Relaxed surfaces of Sn2Te5Ge3 (R3m)

Miller indices refer to the conventional cell with roughly a = 4.3 Å, c = 54.4 Å. A slab's termination, or an adsorbate's site, needn't be the most stable one. Unless it was free, the lattice is the bulk crystal's, which may come from another functional.

A (1 0 -1 10) slab (12 Ge, 8 Sn and 20 Te atoms), relaxed in r2SCAN+rVV10 with the first 20 atoms held:
40
Lattice="4.2839 0 0 0 22.034 0 0 0 23.8142" pbc="T T F"
Sn 2.142 6.842 10.244
Ge 2.142 11.298 10.211
Ge 2.142 2.402 10.266
Te 0 8.936 10.318
Ge 2.142 15.543 10.32
Sn 2.142 19.985 10.296
Te 0 0.046 10.37
Te 0 13.183 10.426
Te 0 4.289 10.481
Te 0 17.432 10.533
Ge 0 4.484 13.337
Sn 0 8.924 13.314
Ge 0 13.38 13.281
Sn 0 0.033 13.367
Te 2.142 2.128 13.44
Te 2.142 11.019 13.388
Ge 0 17.626 13.39
Te 2.142 15.266 13.497
Te 2.142 6.371 13.551
Te 2.142 19.514 13.604
Te 2.142 6.695 7.257
Te 2.142 19.832 7.308
Te 2.142 2.062 7.423
Te 2.142 11.012 7.381
Sn 0 4.667 7.455
Ge 0 9.209 7.539
Te 2.142 15.231 7.469
Sn 0 17.804 7.512
Ge 0 0.265 7.589
Ge 0 13.442 7.656
Te 0 13.197 16.238
Ge 2.142 15.611 16.243
Te 0 4.331 16.32
Ge 2.142 6.763 16.291
Sn 2.142 11.2 16.346
Te 0 17.4 16.307
Ge 2.142 19.876 16.343
Sn 2.142 2.335 16.405
Te 0 8.569 16.383
Te 0 21.685 16.434

A (11-20) slab (15 Ge, 10 Sn and 25 Te atoms), relaxed in r2SCAN+rVV10:
50
Lattice="7.4199 0 0 2.4733 18.2364 0 0 0 22.8478" pbc="T T F"
Sn 0.074 0.076 7.223
Te 2.355 1.741 7.151
Te 7.325 5.171 7.158
Sn 2.584 7.45 7.203
Te 4.849 9.133 7.172
Te 7.316 16.013 7.186
Te 2.374 12.597 7.273
Ge 5.124 3.732 7.374
Ge 7.6 11.127 7.422
Ge 5.15 14.558 7.436
Ge 1.237 3.579 9.067
Ge 3.742 10.946 9.146
Ge 8.671 14.461 9.142
Te 6.091 1.836 9.245
Te 3.609 5.32 9.194
Sn 6.168 7.286 9.171
Te 8.588 9.179 9.232
Te 3.604 16.191 9.206
Sn 6.153 18.174 9.173
Te 6.121 12.654 9.309
Sn 0.112 0.051 11.424
Te 2.39 1.708 11.424
Ge 5.115 3.824 11.424
Te 7.327 5.211 11.424
Sn 2.589 7.417 11.424
Te 4.875 9.07 11.424
Ge 7.656 11.151 11.424
Te 2.395 12.606 11.424
Ge 5.137 14.669 11.424
Te 7.316 16.105 11.424
Te 6.121 12.654 13.539
Te 6.091 1.836 13.603
Te 8.588 9.179 13.616
Te 3.604 16.191 13.642
Te 3.609 5.32 13.653
Sn 6.168 7.286 13.677
Ge 3.742 10.946 13.702
Ge 8.671 14.461 13.706
Sn 6.153 18.174 13.674
Ge 1.237 3.579 13.781
Ge 7.6 11.127 15.426
Ge 5.15 14.558 15.412
Ge 5.124 3.732 15.474
Sn 0.074 0.076 15.625
Sn 2.584 7.45 15.645
Te 2.374 12.597 15.574
Te 2.355 1.741 15.697
Te 7.325 5.171 15.69
Te 4.849 9.133 15.676
Te 7.316 16.013 15.662

A (10-17) slab (24 Ge, 16 Sn and 40 Te atoms), relaxed in r2SCAN+rVV10 with the first 30 atoms held:
80
Lattice="8.5678 0 0 -2.1419 20.1867 0 0 0 27.6861" pbc="T T F"
Te 2.142 17.51 11.535
Te 6.426 17.51 11.535
Ge 0 19.854 11.791
Ge 4.284 19.854 11.791
Te 0 1.5 12.29
Te 4.284 1.5 12.29
Sn 2.142 4.059 12.444
Sn 6.426 4.059 12.444
Te 0 6.118 12.836
Te 4.284 6.118 12.836
Ge 2.142 8.468 13.089
Ge 6.426 8.468 13.089
Te 0 10.299 13.589
Te 4.284 10.299 13.589
Ge 2.142 12.648 13.843
Ge 6.426 12.648 13.843
Te 0 14.482 14.341
Te 4.284 14.482 14.341
Sn 2.142 17.041 14.495
Sn 6.426 17.041 14.495
Te 0 19.101 14.887
Te 4.284 19.101 14.887
Ge 0 1.258 15.143
Ge 4.284 1.258 15.143
Te 2.142 3.091 15.642
Te 6.426 3.091 15.642
Sn 0 5.65 15.796
Sn 4.284 5.65 15.796
Te 2.142 7.709 16.187
Te 6.426 7.709 16.187
Ge 2.15 9.425 7.539
Te 0.027 11.092 7.665
Te 4.265 11.088 7.668
Sn 2.147 13.434 7.878
Sn 6.427 13.755 7.944
Te 0.025 15.724 8.17
Te 4.271 15.732 8.177
Ge 6.414 18.033 8.804
Ge 2.14 18.105 8.833
Te -0.015 19.927 8.96
Te 4.297 19.919 8.959
Sn 0.008 2.29 9.363
Sn 4.275 2.283 9.359
Te 2.148 4.341 9.476
Te 6.426 4.358 9.47
Ge 4.348 6.749 10.116
Ge -0.063 6.752 10.116
Te 2.147 8.584 10.259
Te 6.431 8.613 10.275
Ge -0.011 11.002 10.403
Ge 4.293 10.998 10.421
Te 2.146 12.867 10.844
Te 6.428 12.852 10.822
Sn 0.019 15.369 11.108
Sn 4.263 15.368 11.117
Ge -0.057 10.055 16.566
Ge 4.303 10.059 16.634
Te 2.122 11.922 16.843
Te 6.417 11.935 16.818
Ge 0.1 14.34 17.306
Ge 4.182 14.32 17.311
Te 6.425 16.081 17.57
Te 2.148 16.191 17.571
Sn 0.008 18.864 17.856
Sn 4.28 18.871 17.854
Te 0.012 0.666 18.104
Te 4.29 0.655 18.101
Ge 2.104 3.051 18.395
Ge 6.428 3.053 18.4
Te 0.004 4.833 18.788
Te 4.298 4.849 18.805
Sn 2.132 7.409 19.127
Sn 6.329 7.365 19.102
Te -0.002 9.44 19.516
Te 4.278 9.432 19.497
Ge 1.916 11.513 19.539
Ge 6.414 11.822 19.619
Te -0.003 13.575 20.128
Te 4.341 13.595 20.126
Ge 6.394 15.347 20.223

A (10-14) slab (9 Ge, 6 Sn and 15 Te atoms), relaxed in r2SCAN+rVV10 with the first 10 atoms held:
30
Lattice="4.2839 0 0 0 18.8954 0 0 0 24.4162" pbc="T T F"
Sn 2.142 1.01 10.721
Te 2.142 10.421 10.731
Ge 0 12.689 11.397
Te 0 2.967 11.471
Ge 2.142 5.229 12.139
Te 2.142 14.402 12.213
Ge 0 16.668 12.88
Te 0 6.944 12.955
Sn 2.142 9.435 13.561
Te 2.142 18.385 13.696
Te 0 9.488 7.131
Sn 0 18.731 7.365
Te 2.142 1.799 7.786
Ge 2.142 11.134 7.985
Te 0 13.495 8.775
Ge 0 4.137 8.982
Te 2.142 5.949 9.403
Ge 2.142 15.304 9.525
Sn 0 8.449 9.83
Te 0 17.498 10.06
Te 0 11.337 14.367
Sn 0 1.898 14.615
Ge 2.142 13.834 14.985
Te 2.142 4.032 15.215
Ge 0 5.936 15.482
Te 0 15.488 15.59
Te 2.142 8.085 16.536
Ge 2.142 17.885 16.456
Sn 0 10.036 17.029
Te 0 0.628 17.233
